Relaxed point defects in SiGe3Nb8Te16 (P-1)

Each is one defect in a periodic cell, named by the atoms that it adds and removes. Nearby atoms may have rearranged, and its site needn't be the most stable one. Unless it was free, the lattice is the bulk crystal's, which may come from another functional.

One interstitial Te atom (Ge9Nb24Si3Te49, charge -1, atomic moments summing to 0.8 μB), relaxed in r2SCAN+rVV10:
85
Lattice="-9.377 -0.0276 6.1884 3.8635 -0.0395 12.3795 -1.7994 15.8503 6.1847" pbc="T T T"
Ge -0.75 3.964 3.114
Nb -1.067 9.173 3.749
Nb -0.99 1.269 3.805
Te -3.148 3.065 4.299
Te 0.489 3.029 5.453
Nb -1.519 5.208 5.548
Nb -1.597 13.148 5.578
Si -9.345 -0.022 6.229
Si -1.749 -0.014 6.224
Ge -1.694 7.889 6.212
Nb -1.967 2.668 6.836
Te -3.965 4.874 6.949
Nb -1.859 10.545 6.872
Te -3.887 12.599 7.061
Te -4.152 0.895 7.294
Te -4.066 8.804 7.416
Te -7.813 4.911 8.017
Te -0.335 4.826 8.108
Te -7.991 0.851 8.445
Te -8.057 8.865 8.441
Te -0.587 0.823 8.48
Nb -2.477 6.617 8.643
Te -0.426 8.771 8.561
Nb -2.422 14.561 8.646
Ge -2.735 3.921 9.269
Ge -2.577 11.845 9.337
Nb -3.047 1.242 9.901
Te -4.924 6.995 10.042
Nb -2.867 9.147 9.957
Te -4.844 15.043 10.181
Te -5.161 3.052 10.442
Te -5.015 10.962 10.444
Te 2.384 3.07 10.566
Te -8.743 6.985 11.147
Te -1.291 6.932 11.206
Te -1.242 14.928 11.232
Te -8.888 14.96 11.153
Te -8.928 10.956 11.515
Te -1.51 2.945 11.603
Nb -3.485 5.179 11.7
Te -1.415 10.913 11.662
Nb -3.427 13.144 11.746
Si -3.858 -0.04 12.365
Ge -3.66 7.889 12.373
Nb -3.96 2.644 12.985
Nb -3.883 10.59 13.021
Te -5.932 12.757 13.037
Te -5.914 4.875 13.132
Te 1.721 4.844 13.22
Te -6.121 0.848 13.586
Te 1.701 1.05 13.647
Te -6.044 8.798 13.56
Te 1.49 8.752 13.631
Te -2.276 4.805 14.24
Te -9.638 12.751 14.244
Te -2.301 12.751 14.3
Te -2.577 0.895 14.686
Te -2.4 8.822 14.698
Nb -4.514 14.518 14.715
Nb -4.408 6.621 14.795
Ge -4.651 3.914 15.44
Ge -4.72 11.86 15.44
Nb -4.841 9.166 16.101
Nb -4.916 1.245 16.159
Te -6.889 14.969 16.249
Te 0.822 6.932 16.299
Te -6.811 6.952 16.26
Te 0.69 14.947 16.432
Te -7.045 10.901 16.69
Te 0.63 10.868 16.769
Te -3.371 14.877 17.193
Te -3.156 7.005 17.318
Te -3.245 3.016 17.681
Te -3.391 10.981 17.751
Nb -5.278 5.196 17.9
Nb -5.471 13.127 17.908
Ge -5.52 7.89 18.547
Nb -5.569 2.689 19.218
Nb -5.804 10.559 19.213
Te -7.862 12.746 19.386
Te -2.108 14.766 19.798
Te -4.202 12.734 20.452
Nb -6.148 6.592 21.007
Nb -6.332 14.528 21.019
Ge -6.528 11.814 21.654

Ge in place of one Nb atom (Ge10Nb23Si3Te48, charge +1), loosely relaxed in r2SCAN+rVV10:
84
Lattice="-9.377 -0.0276 6.1884 3.8635 -0.0395 12.3795 -1.7994 15.8503 6.1847" pbc="T T T"
Ge -0.883 3.968 3.056
Nb -1.108 9.208 3.749
Nb -1.121 1.318 3.79
Te -3.257 3.087 4.348
Te 0.355 3.08 5.444
Nb -1.6 13.14 5.527
Nb -1.653 5.244 5.561
Si -1.837 -0.002 6.185
Ge -1.832 7.936 6.207
Nb -2.037 2.673 6.835
Nb -2.021 10.63 6.878
Te -4.064 4.876 7.007
Te -4.014 12.832 6.974
Te -4.154 0.836 7.369
Te -4.192 8.854 7.426
Te -0.411 4.888 8.085
Te -7.912 4.916 8.171
Te -0.554 0.837 8.44
Te -8.114 0.935 8.42
Te -8.07 8.84 8.503
Te -0.524 8.842 8.519
Nb -2.561 6.657 8.637
Nb -2.512 14.66 8.591
Ge -2.757 3.936 9.279
Ge -2.739 11.908 9.293
Nb -2.955 1.227 9.934
Nb -2.942 9.18 9.957
Te -4.975 6.997 10.088
Te -4.911 14.998 10.095
Te 2.362 3.04 10.213
Te -5.112 3.005 10.475
Te -5.088 10.967 10.524
Te -8.866 7 11.179
Te -1.313 6.984 11.171
Te -8.834 14.936 11.172
Te -1.321 14.988 11.166
Te -1.44 3.007 11.556
Te -8.981 10.929 11.605
Te -1.447 10.961 11.599
Nb -3.471 5.187 11.7
Nb -3.451 13.163 11.738
Si -11.144 15.716 12.324
Ge -3.668 7.885 12.397
Nb -3.853 2.624 12.984
Te -5.876 4.823 13.132
Nb -3.851 10.592 13.057
Te -5.863 12.772 13.178
Te 1.586 4.898 13.252
Te -5.979 0.798 13.514
Te 1.581 0.928 13.566
Te -6.016 8.783 13.64
Te 1.515 8.836 13.604
Te -2.217 4.816 14.213
Te -9.755 12.787 14.256
Te -2.209 12.765 14.264
Te -2.365 0.794 14.582
Te -2.377 8.773 14.72
Nb -4.381 6.567 14.813
Nb -4.362 14.541 14.814
Ge -4.571 3.869 15.44
Ge -4.569 11.823 15.496
Nb -4.765 1.185 16.074
Nb -4.786 9.087 16.174
Te -6.767 6.849 16.307
Te 0.732 6.992 16.288
Te -6.768 14.922 16.302
Te 0.778 14.925 16.283
Te -6.926 10.904 16.697
Te 0.606 10.937 16.711
Te -3.199 6.844 17.373
Te -3.157 14.918 17.377
Te -3.083 3.014 17.586
Te -3.278 10.893 17.788
Nb -5.29 13.105 17.926
Nb -5.351 4.979 18.046
Si -5.469 15.789 18.536
Ge -5.511 7.81 18.594
Ge -5.583 2.316 18.706
Nb -5.698 10.573 19.242
Te -7.706 12.746 19.358
Te -4.036 12.731 20.447
Nb -6.223 6.611 20.988
Nb -6.188 14.507 20.987
Ge -6.406 11.818 21.669

Ge in place of one Nb atom (Ge10Nb23Si3Te48, charge -1), loosely relaxed in r2SCAN+rVV10:
84
Lattice="-9.377 -0.0276 6.1884 3.8635 -0.0395 12.3795 -1.7994 15.8503 6.1847" pbc="T T T"
Ge -0.871 3.949 3.05
Nb -1.109 1.336 3.806
Nb -1.106 9.206 3.765
Te -3.268 3.068 4.35
Te 0.397 3.061 5.465
Nb -1.606 13.149 5.527
Nb -1.633 5.214 5.55
Si -1.829 0.009 6.182
Ge -1.827 7.922 6.203
Nb -2.025 2.674 6.855
Nb -2.022 10.635 6.875
Te -4.053 4.873 6.997
Te -4.023 12.843 6.989
Te -4.149 0.843 7.371
Te -4.189 8.858 7.422
Te -0.41 4.888 8.082
Te -7.884 4.936 8.175
Te -8.101 0.936 8.412
Te -0.548 0.841 8.452
Te -8.076 8.838 8.511
Te -0.535 8.847 8.524
Nb -2.564 6.658 8.636
Nb -2.51 14.663 8.605
Ge -2.756 3.939 9.277
Ge -2.741 11.918 9.302
Nb -2.954 1.234 9.943
Nb -2.954 9.189 9.957
Te -4.978 7.001 10.082
Te -4.913 15.018 10.1
Te 2.343 3.059 10.202
Te -5.115 3.008 10.482
Te -5.099 10.978 10.528
Te -8.855 6.995 11.196
Te -1.321 6.992 11.17
Te -8.832 14.93 11.178
Te -1.308 14.996 11.173
Te -1.444 3.015 11.569
Te -8.981 10.937 11.613
Te -1.451 10.96 11.607
Nb -3.474 5.195 11.7
Nb -3.454 13.168 11.74
Ge -3.676 7.891 12.395
Nb -3.86 2.632 12.995
Te -5.875 4.835 13.132
Nb -3.859 10.598 13.062
Te -5.865 12.787 13.183
Te 1.574 4.917 13.257
Te -5.985 0.809 13.531
Te 1.593 0.933 13.558
Te -6.024 8.791 13.641
Te 1.526 8.829 13.614
Te -2.23 4.826 14.217
Te -9.758 12.797 14.267
Te -2.208 12.771 14.268
Te -2.373 0.803 14.595
Te -2.382 8.775 14.718
Nb -4.391 6.572 14.819
Nb -4.358 14.547 14.824
Ge -4.588 3.872 15.451
Ge -4.57 11.831 15.498
Nb -4.775 1.189 16.096
Nb -4.788 9.097 16.172
Te -6.775 6.858 16.32
Te 0.737 6.985 16.298
Te -6.767 14.934 16.305
Te 0.769 14.927 16.287
Te -6.929 10.912 16.703
Te 0.602 10.944 16.715
Te -3.2 6.844 17.376
Te -3.158 14.927 17.389
Te -3.064 3.046 17.575
Te -3.277 10.897 17.791
Nb -5.293 13.111 17.93
Nb -5.348 4.971 18.04
Ge -5.509 7.804 18.602
Si -5.474 15.797 18.55
Ge -5.56 2.327 18.714
Nb -5.693 10.571 19.24
Te -7.706 12.748 19.366
Te -4.042 12.736 20.451
Nb -6.217 6.597 21.012
Nb -6.192 14.514 20.994
Ge -6.408 11.819 21.674
Si -7.288 15.688 24.702

Nb in place of one Ge atom (Ge8Nb25Si3Te48, charge +1), relaxed in r2SCAN+rVV10:
84
Lattice="-9.377 -0.0276 6.1884 3.8635 -0.0395 12.3795 -1.7994 15.8503 6.1847" pbc="T T T"
Si -0.004 0.032 0.012
Nb -0.903 3.935 3.074
Nb -1.094 9.131 3.752
Nb -1.189 1.213 3.977
Te -3.308 3.047 4.3
Te 0.418 3.025 5.421
Nb -1.616 13.175 5.556
Nb -1.665 5.133 5.655
Ge -1.817 7.883 6.176
Nb -2.044 2.656 6.883
Nb -2.017 10.623 6.861
Te -4.092 4.836 7.042
Te -4.028 12.829 6.99
Te -4.179 0.854 7.394
Te -4.174 8.832 7.39
Te -7.89 4.823 8.033
Te -0.385 4.829 8.149
Te -0.556 0.85 8.472
Te -8.164 0.978 8.513
Te -8.046 8.849 8.494
Te -0.515 8.827 8.479
Nb -2.541 6.641 8.622
Nb -2.532 14.626 8.637
Ge -2.758 3.934 9.309
Ge -2.737 11.894 9.29
Nb -2.932 9.175 9.929
Nb -2.968 1.228 9.955
Te -4.954 6.999 10.071
Te -4.952 14.925 10.127
Te 2.431 3.042 10.373
Te -5.116 3.012 10.495
Te -5.088 10.959 10.506
Te -8.866 6.839 11.054
Te -1.299 6.992 11.155
Te -1.314 14.919 11.205
Te -8.861 14.959 11.212
Te -1.45 2.989 11.581
Te -8.988 10.92 11.599
Te -1.438 10.953 11.587
Nb -3.459 5.195 11.703
Nb -3.457 13.134 11.751
Ge -3.646 7.903 12.365
Si -3.662 15.791 12.438
Nb -3.861 2.629 13.003
Nb -3.847 10.598 13.042
Te 1.65 4.832 13.115
Te -5.868 4.851 13.138
Te -5.877 12.768 13.189
Te -5.995 0.81 13.551
Te -6.004 8.816 13.582
Te 1.527 8.841 13.594
Te 1.572 0.966 13.654
Te -2.211 4.828 14.221
Te -9.758 12.791 14.269
Te -2.206 12.764 14.281
Te -2.386 0.801 14.618
Te -2.347 8.814 14.679
Nb -4.359 6.622 14.783
Nb -4.367 14.542 14.827
Ge -4.561 3.907 15.399
Ge -4.569 11.852 15.49
Nb -4.787 1.214 16.112
Nb -4.768 9.151 16.124
Te 0.824 6.828 16.179
Te -6.782 6.951 16.22
Te -6.777 14.927 16.319
Te 0.762 14.951 16.331
Te -6.927 10.941 16.695
Te 0.623 10.919 16.707
Te -3.113 6.944 17.315
Te -3.166 14.931 17.403
Te -3.221 3.005 17.673
Nb -5.274 5.165 17.821
Te -3.269 10.935 17.784
Nb -5.296 13.123 17.942
Ge -5.468 7.907 18.499
Si -5.487 15.795 18.571
Nb -5.651 2.68 19.036
Nb -5.687 10.588 19.234
Te -7.71 12.751 19.38
Te -4.049 12.746 20.467
Nb -6.144 6.629 20.782
Nb -6.208 14.519 21.025
Ge -6.412 11.813 21.692

Nb in place of one Ge atom (Ge8Nb25Si3Te48, charge -1), relaxed in r2SCAN+rVV10:
84
Lattice="-9.377 -0.0276 6.1884 3.8635 -0.0395 12.3795 -1.7994 15.8503 6.1847" pbc="T T T"
Nb -0.82 3.332 2.809
Nb -1.101 9.185 3.756
Nb -1.229 1.051 4.15
Te -3.22 3.086 4.286
Te 0.371 3.073 5.366
Nb -1.636 5.184 5.559
Nb -1.617 13.21 5.562
Ge -1.816 7.9 6.162
Nb -2.039 2.664 6.874
Nb -2.019 10.646 6.86
Te -4.053 4.859 6.987
Te -4.029 12.858 7.004
Te -4.186 0.862 7.416
Te -4.169 8.848 7.388
Te -7.967 4.801 8.058
Te -0.392 4.856 8.075
Te -0.559 0.854 8.49
Te -8.064 8.832 8.498
Te -0.524 8.844 8.473
Te -8.235 1.062 8.554
Nb -2.541 6.651 8.616
Nb -2.544 14.612 8.699
Ge -2.749 3.941 9.274
Ge -2.743 11.892 9.302
Nb -2.938 9.177 9.932
Nb -2.968 1.23 9.969
Te -4.957 6.998 10.052
Te -5.012 14.849 10.144
Te 2.42 3.095 10.272
Te -5.11 3.024 10.472
Te -5.097 10.944 10.514
Te -8.846 6.941 11.115
Te -1.293 6.997 11.14
Te -8.855 14.976 11.199
Te -1.271 14.839 11.263
Te -1.435 3.007 11.561
Te -1.444 10.933 11.599
Te -8.989 10.962 11.602
Nb -3.451 5.204 11.678
Nb -3.465 13.112 11.764
Ge -3.652 7.898 12.36
Si -3.697 15.74 12.543
Nb -3.851 2.644 12.979
Te -5.859 4.866 13.106
Nb -3.858 10.583 13.053
Te 1.71 4.807 13.184
Te -5.884 12.751 13.216
Te -5.987 0.827 13.525
Te -6.015 8.812 13.596
Te 1.53 8.818 13.601
Te 1.627 1.058 13.736
Te -2.203 4.855 14.19
Te -2.22 12.739 14.304
Te -9.763 12.812 14.281
Te -2.374 0.813 14.594
Te -2.354 8.813 14.685
Nb -4.364 6.629 14.781
Nb -4.376 14.53 14.861
Ge -4.55 3.927 15.375
Ge -4.577 11.835 15.512
Nb -4.769 1.239 16.067
Nb -4.776 9.141 16.14
Te 0.777 6.93 16.221
Te -6.8 6.966 16.225
Te -6.785 14.929 16.331
Te 0.769 14.975 16.319
Te -6.936 10.93 16.715
Te 0.615 10.961 16.712
Te -3.108 6.966 17.324
Te -3.164 14.929 17.419
Te -3.143 3.065 17.59
Nb -5.267 5.2 17.804
Te -3.278 10.922 17.805
Nb -5.302 13.121 17.951
Si -5.51 -0.017 18.576
Ge -5.49 7.867 18.567
Si -5.485 15.8 18.57
Nb -5.58 2.656 18.828
Nb -5.696 10.579 19.246
Te -7.715 12.757 19.388
Te -4.054 12.747 20.473
Nb -6.192 6.583 20.945
Nb -6.203 14.533 21.013
Ge -6.417 11.836 21.691

Nb in place of one Si atom (Ge9Nb25Si2Te48, charge +1), relaxed in r2SCAN+rVV10:
84
Lattice="-9.377 -0.0276 6.1884 3.8635 -0.0395 12.3795 -1.7994 15.8503 6.1847" pbc="T T T"
Ge -0.938 4.011 3.176
Nb -1.095 9.182 3.749
Nb -1.156 1.279 3.868
Te -3.307 3.055 4.355
Nb -1.538 13.143 5.298
Te 0.379 3.041 5.451
Nb -1.635 5.238 5.549
Ge -1.819 7.96 6.195
Si -1.863 -0.013 6.26
Nb -2.009 10.709 6.838
Nb -2.046 2.689 6.863
Te -3.944 12.988 6.894
Te -4.056 4.901 6.988
Te -4.171 0.859 7.391
Te -4.167 8.893 7.399
Te -7.917 4.864 8.077
Te -0.396 4.886 8.088
Te -0.557 0.869 8.46
Te -8.05 8.807 8.486
Te -0.529 8.889 8.492
Te -8.069 0.874 8.565
Nb -2.545 6.68 8.62
Nb -2.577 14.675 8.792
Ge -2.758 3.962 9.276
Ge -2.74 11.936 9.284
Nb -2.956 1.241 9.933
Nb -2.943 9.205 9.94
Te -4.955 7.006 10.069
Te -4.987 14.993 10.229
Te -5.105 3.034 10.471
Te -5.094 10.981 10.502
Te 2.476 2.818 10.618
Te -8.779 14.919 11.112
Te -8.839 6.985 11.169
Te -1.309 7.002 11.151
Te -1.339 14.976 11.317
Te -1.437 3.028 11.549
Te -8.96 10.93 11.586
Te -1.439 10.968 11.579
Nb -3.464 5.194 11.714
Nb -3.468 13.149 11.767
Ge -3.657 7.89 12.376
Nb -3.846 2.63 12.982
Nb -3.85 10.586 13.038
Te -5.875 4.811 13.173
Te 1.642 4.865 13.168
Te -5.876 12.753 13.201
Te -5.976 0.798 13.42
Te 1.469 0.867 13.64
Te -6.005 8.779 13.602
Te 1.526 8.803 13.587
Te -9.781 12.942 14.151
Te -2.22 4.797 14.251
Te -2.207 12.745 14.278
Te -2.318 0.783 14.51
Te -2.359 8.774 14.683
Nb -4.371 6.575 14.813
Nb -4.356 14.539 14.814
Ge -4.575 3.843 15.47
Ge -4.555 11.819 15.475
Nb -4.728 1.102 15.934
Nb -4.767 9.1 16.133
Te 0.757 14.911 16.187
Te -6.784 6.891 16.262
Te 0.738 6.982 16.27
Te -6.754 14.909 16.287
Te -6.916 10.894 16.666
Te 0.609 10.929 16.679
Te -3.146 6.886 17.353
Te -3.141 14.92 17.356
Te -3.257 10.881 17.764
Te -3.381 2.774 17.865
Nb -5.304 5.072 17.919
Nb -5.267 13.091 17.888
Si -5.449 15.793 18.485
Nb -5.507 -0.025 18.55
Ge -5.493 7.823 18.559
Nb -5.677 10.546 19.206
Te -7.692 12.738 19.301
Nb -5.779 2.663 19.478
Te -4.004 12.725 20.398
Nb -6.154 14.499 20.878
Nb -6.217 6.607 21.006
Ge -6.377 11.78 21.589

Nb in place of one Si atom (Ge9Nb25Si2Te48, charge -1), relaxed in r2SCAN+rVV10:
84
Lattice="-9.377 -0.0276 6.1884 3.8635 -0.0395 12.3795 -1.7994 15.8503 6.1847" pbc="T T T"
Ge -0.923 3.948 3.09
Nb -1.095 9.149 3.732
Nb -1.174 1.304 3.879
Te -3.322 3.071 4.342
Nb -1.511 12.947 5.134
Te 0.383 3.051 5.443
Nb -1.638 5.219 5.53
Ge -1.822 7.936 6.173
Si -1.886 0.008 6.29
Nb -1.901 15.247 6.453
Nb -2.006 10.669 6.777
Nb -2.053 2.698 6.867
Te -3.886 13.038 6.867
Te -4.059 4.904 6.99
Te -4.189 0.889 7.434
Te -4.172 8.892 7.392
Te -7.934 4.821 8.057
Te -0.402 4.891 8.076
Te -8.138 0.84 8.489
Te -0.577 0.891 8.497
Te -8.046 8.779 8.458
Te -0.537 8.895 8.478
Nb -2.548 6.687 8.615
Nb -2.663 14.632 9.004
Ge -2.76 3.968 9.284
Ge -2.757 11.932 9.281
Nb -2.949 9.219 9.938
Nb -2.969 1.26 9.966
Te -4.955 7.016 10.066
Te -5.074 15.047 10.313
Te -5.118 3.047 10.491
Te 2.437 2.96 10.518
Te -5.104 10.99 10.51
Te -8.844 6.947 11.145
Te -1.31 7.015 11.143
Te -8.879 14.952 11.153
Te -1.34 15.033 11.414
Te -1.441 3.038 11.571
Te -8.909 10.839 11.567
Te -1.448 10.984 11.58
Nb -3.465 5.208 11.712
Nb -3.489 13.179 11.806
Si -3.665 -0.041 12.354
Ge -3.656 7.907 12.371
Nb -3.851 2.647 12.996
Nb -3.854 10.606 13.043
Te -5.874 4.835 13.17
Te 1.657 4.829 13.154
Te -5.891 12.767 13.226
Te -5.977 0.832 13.512
Te 1.529 0.836 13.61
Te -6.004 8.798 13.592
Te 1.537 8.775 13.555
Te -9.854 13.002 14.083
Te -2.225 4.821 14.247
Te -2.216 12.77 14.3
Te -2.369 0.814 14.592
Te -2.353 8.792 14.669
Nb -4.37 6.597 14.805
Nb -4.373 14.56 14.845
Ge -4.583 3.864 15.473
Ge -4.554 11.84 15.479
Nb -4.775 1.16 16.061
Nb -4.761 9.123 16.12
Te -6.788 6.928 16.244
Te 0.744 6.945 16.244
Te -6.774 14.938 16.322
Te 0.785 14.947 16.259
Te 0.56 10.833 16.62
Te -6.918 10.913 16.654
Te -3.133 6.917 17.339
Te -3.152 14.943 17.388
Te -3.32 2.914 17.799
Te -3.251 10.898 17.76
Nb -5.303 5.126 17.897
Nb -5.271 13.107 17.889
Ge -5.487 7.829 18.542
Nb -5.67 10.537 19.173
Nb -5.733 2.599 19.27
Te -7.694 12.753 19.299
Te -4.009 12.743 20.399
Nb -6.175 14.512 20.92
Nb -6.215 6.572 20.984
Ge -6.347 11.724 21.483

Nb in place of one Te atom (Ge9Nb25Si3Te47, charge +1), relaxed in r2SCAN+rVV10:
84
Lattice="-9.377 -0.0276 6.1884 3.8635 -0.0395 12.3795 -1.7994 15.8503 6.1847" pbc="T T T"
Ge -0.849 3.962 3.082
Nb -1.054 1.253 3.73
Nb -1.17 9.255 3.782
Te -3.22 3.025 4.271
Te 0.43 3.034 5.389
Nb -1.608 5.216 5.512
Nb -1.65 13.161 5.512
Ge -1.981 7.885 6.138
Si -9.343 -0.026 6.171
Nb -1.991 2.654 6.805
Nb -2.261 10.6 6.839
Te -4.024 4.821 6.941
Te -4.073 12.906 6.952
Te -4.129 0.844 7.347
Te -4.315 8.719 7.405
Te -0.383 4.861 8.045
Te -7.89 4.88 8.057
Te -8.031 0.826 8.425
Te -0.53 0.826 8.431
Te -0.586 8.833 8.434
Nb -2.571 6.618 8.597
Te -8.085 8.883 8.565
Nb -2.459 14.562 8.589
Ge -2.726 3.918 9.26
Ge -2.805 11.877 9.261
Nb -2.933 1.231 9.922
Nb -2.997 9.175 9.908
Te -4.985 6.95 10.071
Te -4.885 14.985 10.086
Te -5.088 3.004 10.48
Te 2.465 3.03 10.498
Te -5.136 10.97 10.497
Te -1.325 7.003 11.132
Te -8.854 7.088 11.206
Te -1.28 14.921 11.166
Te -8.848 14.955 11.197
Te -1.469 10.95 11.549
Te -1.427 3.015 11.564
Nb -3.464 5.192 11.695
Nb -3.456 13.145 11.711
Nb -9.197 10.353 12.156
Ge -3.678 7.9 12.359
Si -3.61 15.82 12.353
Nb -3.837 2.639 13.002
Nb -3.868 10.607 13.02
Te -5.886 12.782 13.145
Te -5.87 4.825 13.155
Te 1.707 4.853 13.174
Te -5.957 0.821 13.559
Te 1.599 0.845 13.551
Te 1.534 8.84 13.571
Te -6.051 8.863 13.587
Te -9.676 12.539 14.024
Te -2.226 4.854 14.229
Te -2.217 12.765 14.235
Te -2.358 0.825 14.622
Te -2.383 8.817 14.663
Nb -4.398 6.634 14.797
Nb -4.369 14.542 14.804
Ge -4.563 3.922 15.451
Ge -4.576 11.865 15.491
Nb -4.754 1.227 16.119
Nb -4.791 9.17 16.126
Te 0.733 6.933 16.206
Te -6.8 6.982 16.275
Te -6.761 14.946 16.325
Te 0.795 14.981 16.291
Te 0.54 11.007 16.617
Te -6.931 10.966 16.73
Te -3.139 6.979 17.319
Te -3.151 14.928 17.375
Te -3.25 3.011 17.753
Te -3.28 10.942 17.779
Nb -5.28 5.188 17.901
Nb -5.294 13.136 17.963
Ge -5.477 7.901 18.58
Si -5.454 15.803 18.57
Nb -5.647 2.627 19.202
Nb -5.685 10.601 19.265
Te -7.66 12.719 19.467
Te -4.015 12.739 20.494
Nb -6.186 6.626 21.022
Nb -6.168 14.51 21.032
Ge -6.16 11.755 22.013

Nb in place of one Te atom (Ge9Nb25Si3Te47, charge -1), relaxed in r2SCAN+rVV10:
84
Lattice="-9.377 -0.0276 6.1884 3.8635 -0.0395 12.3795 -1.7994 15.8503 6.1847" pbc="T T T"
Ge -0.851 3.958 3.084
Nb -1.077 1.241 3.721
Nb -1.107 9.267 3.887
Te -3.23 3.021 4.265
Te 0.413 3 5.392
Nb -1.61 5.194 5.507
Nb -1.615 13.163 5.519
Ge -1.899 7.903 6.146
Nb -2.016 2.64 6.8
Nb -2.082 10.572 6.789
Te -4.031 4.833 6.943
Te -4.03 12.817 6.976
Te -4.162 0.842 7.336
Te -4.242 8.743 7.406
Te -0.394 4.835 8.05
Te -7.877 4.858 8.068
Te -8.05 0.826 8.436
Te -0.559 0.815 8.423
Te -0.536 8.812 8.443
Nb -2.555 6.627 8.615
Te -8.065 8.912 8.629
Nb -2.467 14.544 8.581
Ge -2.746 3.927 9.248
Ge -2.752 11.843 9.266
Nb -2.961 1.234 9.907
Nb -2.962 9.172 9.938
Te -4.966 6.972 10.07
Te -4.898 14.958 10.075
Te -5.106 3.017 10.48
Te 2.465 3.043 10.503
Te -5.134 10.936 10.512
Te -1.302 6.996 11.142
Te -8.836 6.986 11.209
Te -1.309 14.92 11.173
Te -8.847 14.961 11.184
Te -1.443 3.003 11.554
Te -1.447 10.934 11.594
Nb -3.461 5.191 11.699
Nb -3.47 13.116 11.713
Nb -9.064 10.967 11.937
Si -3.643 15.804 12.342
Si -3.68 -0.043 12.371
Ge -3.66 7.889 12.373
Nb -3.852 2.641 12.998
Nb -3.868 10.591 13.034
Te -5.912 12.754 13.125
Te -5.869 4.836 13.165
Te 1.719 4.863 13.18
Te 1.586 0.833 13.542
Te -5.981 0.829 13.552
Te -6.028 8.815 13.613
Te 1.581 8.818 13.638
Te -2.218 4.838 14.226
Te -9.677 12.639 14.159
Te -2.243 12.769 14.244
Te -2.371 0.83 14.611
Te -2.369 8.81 14.685
Nb -4.378 6.622 14.825
Nb -4.403 14.534 14.784
Ge -4.558 3.922 15.457
Ge -4.6 11.849 15.496
Nb -4.767 1.23 16.107
Te 0.754 6.929 16.226
Nb -4.778 9.156 16.155
Te -6.777 6.982 16.311
Te -6.784 14.951 16.315
Te 0.791 14.991 16.299
Te 0.597 11.011 16.606
Te -6.935 10.937 16.759
Te -3.106 6.973 17.337
Te -3.176 14.937 17.354
Te -3.252 2.993 17.755
Te -3.277 10.954 17.778
Nb -5.258 5.187 17.914
Nb -5.307 13.14 17.951
Si -5.493 -0.064 18.55
Ge -5.449 7.904 18.627
Nb -5.654 2.621 19.206
Nb -5.667 10.619 19.284
Te -7.673 12.746 19.419
Te -3.998 12.783 20.468
Nb -6.182 14.521 21.003
Nb -6.162 6.614 21.052
Ge -6.161 11.788 21.906

Si in place of one Nb atom (Ge9Nb23Si4Te48, charge +1), loosely relaxed in r2SCAN+rVV10:
84
Lattice="-9.377 -0.0276 6.1884 3.8635 -0.0395 12.3795 -1.7994 15.8503 6.1847" pbc="T T T"
Ge -0.887 3.971 3.072
Nb -1.121 1.335 3.787
Nb -1.111 9.211 3.758
Te -3.261 3.097 4.361
Te 0.353 3.089 5.453
Nb -1.602 13.148 5.531
Nb -1.655 5.253 5.577
Si -1.832 0.007 6.179
Ge -1.836 7.944 6.217
Nb -2.038 2.677 6.846
Nb -2.022 10.638 6.883
Te -4.067 4.88 7.021
Te -4.017 12.848 6.978
Te -4.153 0.838 7.372
Te -4.194 8.861 7.435
Te -0.41 4.887 8.102
Te -7.923 4.907 8.181
Te -0.553 0.841 8.445
Te -8.138 1.013 8.372
Te -8.073 8.84 8.512
Te -0.524 8.847 8.526
Nb -2.56 6.661 8.648
Nb -2.507 14.685 8.576
Ge -2.759 3.94 9.291
Ge -2.739 11.92 9.293
Nb -2.955 1.232 9.939
Nb -2.942 9.185 9.964
Te -4.976 6.998 10.098
Te -4.906 15.015 10.078
Te 2.373 3.011 10.27
Te -5.115 3.008 10.485
Te -5.087 10.973 10.527
Te -1.311 15.009 11.146
Te -8.868 7.005 11.188
Te -1.313 6.986 11.183
Te -8.832 14.935 11.172
Te -1.442 3.01 11.566
Te -8.983 10.937 11.611
Te -1.446 10.966 11.599
Nb -3.473 5.188 11.714
Nb -3.446 13.175 11.731
Ge -3.668 7.888 12.406
Nb -3.854 2.625 12.994
Nb -3.849 10.597 13.059
Te -5.88 4.821 13.151
Te -5.858 12.781 13.174
Te 1.595 4.883 13.269
Te -5.982 0.802 13.52
Te 1.632 1.008 13.535
Te -6.013 8.785 13.647
Te 1.515 8.834 13.613
Te -2.217 4.813 14.231
Te -9.756 12.803 14.26
Te -2.206 12.771 14.26
Te -2.364 0.796 14.585
Te -2.378 8.774 14.727
Nb -4.381 6.567 14.826
Nb -4.359 14.546 14.816
Ge -4.573 3.867 15.451
Ge -4.568 11.826 15.496
Nb -4.766 1.18 16.085
Nb -4.785 9.087 16.182
Te -6.767 6.849 16.322
Te 0.731 6.994 16.296
Te -6.77 14.929 16.302
Te 0.776 14.927 16.283
Te -6.924 10.904 16.698
Te 0.604 10.943 16.716
Te -3.2 6.841 17.386
Te -3.157 14.924 17.383
Te -3.117 2.983 17.633
Te -3.28 10.895 17.792
Nb -5.292 13.108 17.926
Nb -5.354 4.959 18.064
Si -5.47 15.79 18.539
Si -5.546 2.287 18.639
Ge -5.51 7.805 18.605
Nb -5.699 10.572 19.246
Te -7.707 12.746 19.358
Te -4.038 12.732 20.446
Nb -6.223 6.608 20.995
Nb -6.188 14.506 20.987
Ge -6.409 11.819 21.672
Si -7.285 15.693 24.689
